Relaxed point defects in CsKSi2 (I41/acd)

Each is one defect in a periodic cell, named by the atoms that it adds and removes. Nearby atoms may have rearranged, and its site needn't be the most stable one. Unless it was free, the lattice is the bulk crystal's, which may come from another functional.

One K vacancy (Cs16K15Si32, net moment 0.9 μB), relaxed in r2SCAN:
63
Lattice="-11.3051 0 0 0 -11.3051 0 -11.3051 -11.3051 17.2913" pbc="T T T"
K -7.138 -1.436 0.101
Si -6.252 -6.722 0.732
Si -4.958 -4.689 0.799
Si -0.62 -10.284 0.912
Si -10.586 -0.996 0.901
Cs -2.822 -1.733 2.081
Cs -2.951 -7.395 2.15
Cs -8.378 -9.432 2.402
Cs -8.313 -4.265 2.354
Si -4.991 -10.52 3.438
Si -10.861 -6.599 3.388
Si -6.347 -12.483 3.501
Si -12.139 -4.584 3.48
K -9.93 -12.794 4.271
K -4.395 -4.395 4.323
K -12.794 -9.93 4.375
Si -12.483 -6.347 5.145
Si -4.584 -12.139 5.166
Si -10.52 -4.991 5.208
Si -6.599 -10.861 5.257
Cs -9.432 -8.378 6.243
Cs -4.265 -8.313 6.291
Cs -7.395 -14.256 6.495
Cs -13.038 -14.128 6.564
Si -10.284 -11.925 7.734
Si -12.301 -10.586 7.745
Si -15.994 -16.263 7.847
Si -6.722 -6.252 7.914
K -12.742 -7.138 8.544
K -9.91 -15.564 8.728
K -15.633 -12.7 8.663
K -7.109 -9.815 8.676
Si -10.59 -10.198 9.403
Si -11.925 -12.217 9.489
Si -16.292 -6.642 9.545
Si -6.293 -15.907 9.614
Cs -14.074 -15.271 10.759
Cs -8.472 -12.921 10.794
Cs -14.13 -9.623 10.78
Cs -8.445 -7.281 10.893
Si -11.949 -17.934 12.102
Si -10.616 -15.911 12.15
Si -16.266 -12.334 12.132
Si -17.592 -10.31 12.091
K -15.471 -18.314 12.942
K -18.314 -15.471 12.995
K -12.728 -12.728 12.968
K -9.894 -9.894 12.968
Si -10.31 -17.592 13.846
Si -12.334 -16.266 13.805
Si -17.934 -11.949 13.835
Si -15.911 -10.616 13.787
Cs -18.587 -19.75 15.044
Cs -12.921 -19.777 15.143
Cs -20.928 -14.13 15.157
Cs -15.271 -14.074 15.178
Si -15.907 -17.598 16.323
Si -17.947 -16.292 16.392
Si -12.217 -11.925 16.448
Si -21.503 -21.895 16.533
K -15.564 -21.215 17.209
K -21.12 -18.415 17.261
K -12.7 -15.633 17.274
